Relaxed crystal structures

Bi2Te2O7 (C2/m), relaxed in r2SCAN:
{"group": "C2/m", "cell": {"a": 8.161, "b": 7.837, "c": 5.853, "beta": 98.38}, "sites": [["Bi", "4g", 0, 0.277, 0], ["Te", "4i", 0.2463, 0, 0.5756], ["O", "2c", 0, 0, 0.5], ["O", "4i", 0.4999, 0, 0.2273], ["O", "8j", 0.2331, 0.1877, 0.7768]]}

FeAsTe (Pbca), relaxed in r2SCAN:
{"group": "Pbca", "cell": {"a": 6.116, "b": 6.143, "c": 11.361}, "sites": [["Fe", "8c", 0.0064, 0.117, 0.3919], ["As", "8c", 0.348, 0.2754, 0.4335], ["Te", "8c", 0.1213, 0.0015, 0.1777]]}

FeAsTe (P21212), relaxed in r2SCAN:
{"group": "P2_12_12", "cell": {"a": 5.236, "b": 6.105, "c": 6.726}, "sites": [["Fe", "2a", 0, 0, 0.9127], ["Fe", "2a", 0, 0, 0.3382], ["As", "4c", 0.1815, 0.3643, 0.8852], ["Te", "4c", 0.2222, 0.3637, 0.3652]]}
